Relaxed surfaces of CaAlIr (Pnma)

Miller indices refer to the conventional cell with roughly a = 7.0 Å, b = 4.2 Å, c = 7.7 Å. A slab's termination, or an adsorbate's site, needn't be the most stable one. Unless it was free, the lattice is the bulk crystal's, which may come from another functional.

A (101) slab (12 Al, 12 Ca and 12 Ir atoms), relaxed in r2SCAN:
36
Lattice="4.2125 0 0 0 10.482 0 0 0 29.0417" pbc="T T F"
Ca 3.159 2.049 7.364
Ca 1.053 7.553 7.609
Ir 1.053 10.453 7.91
Al 3.159 5.116 8.346
Ir 1.053 3.874 8.761
Al 3.159 9.675 8.856
Ir 3.159 7.197 9.667
Al 1.053 1.511 9.754
Al 1.053 5.867 10.361
Ir 3.159 0.704 10.997
Ca 3.159 3.651 10.954
Ca 1.053 9.102 11.003
Ca 3.159 6.959 12.693
Ir 1.053 4.87 12.852
Ca 1.053 1.871 12.954
Al 3.159 10.15 13.358
Ir 1.053 8.854 14.016
Al 3.159 4.128 14.135
Al 1.053 6.354 14.906
Ir 3.159 1.628 15.026
Al 1.053 0.332 15.684
Ca 3.159 8.611 16.088
Ir 3.159 5.612 16.189
Ca 1.053 3.523 16.349
Ca 3.159 1.38 18.039
Ir 1.053 9.778 18.045
Ca 1.053 6.831 18.087
Al 3.159 4.615 18.681
Al 3.159 8.971 19.288
Ir 1.053 3.285 19.375
Al 1.053 0.807 20.185
Ir 3.159 6.608 20.281
Al 1.053 5.366 20.696
Ir 3.159 0.029 21.132
Ca 3.159 2.929 21.432
Ca 1.053 8.433 21.677

A (201) slab (16 Al, 16 Ca and 16 Ir atoms), relaxed in r2SCAN:
48
Lattice="4.2125 0 0 0 16.8876 0 0 0 27.1352" pbc="T T F"
Al 3.159 16.258 7.174
Ca 1.053 1.986 7.659
Al 1.053 13.146 7.905
Ir 1.053 15.631 8.026
Ca 1.053 10.008 8.078
Ir 3.159 11.835 8.762
Ca 3.159 6.701 9.115
Ir 3.159 0.863 9.339
Ir 1.053 4.572 9.322
Al 3.159 3.396 9.473
Ca 3.159 14.566 9.775
Al 1.053 16.787 10.178
Al 3.159 9.917 10.541
Ir 1.053 8.56 10.797
Ca 1.053 12.135 10.972
Al 1.053 6.028 11.257
Ca 1.053 2.771 11.537
Ir 3.159 4.814 11.792
Ir 1.053 15.031 12.013
Ca 3.159 0.284 12.506
Ca 3.159 7.702 12.836
Ir 3.159 11.214 12.812
Al 3.159 13.881 12.811
Al 1.053 9.797 13.141
Al 3.159 3.215 13.994
Ir 1.053 1.799 14.323
Ca 1.053 5.31 14.3
Al 1.053 16.019 14.324
Ca 1.053 12.728 14.629
Ir 3.159 14.869 15.123
Ir 1.053 8.199 15.343
Ca 3.159 10.241 15.598
Al 3.159 6.985 15.879
Ca 3.159 0.878 16.164
Ir 3.159 4.452 16.338
Al 1.053 3.095 16.595
Al 3.159 13.113 16.957
Ca 1.053 15.334 17.361
Al 1.053 9.616 17.662
Ir 3.159 8.441 17.814
Ir 1.053 12.149 17.796
Ca 1.053 6.312 18.02
Ir 1.053 1.178 18.373
Ca 3.159 3.004 19.058
Ir 3.159 14.269 19.109
Al 3.159 16.754 19.23
Ca 3.159 11.026 19.476
Al 1.053 13.642 19.962
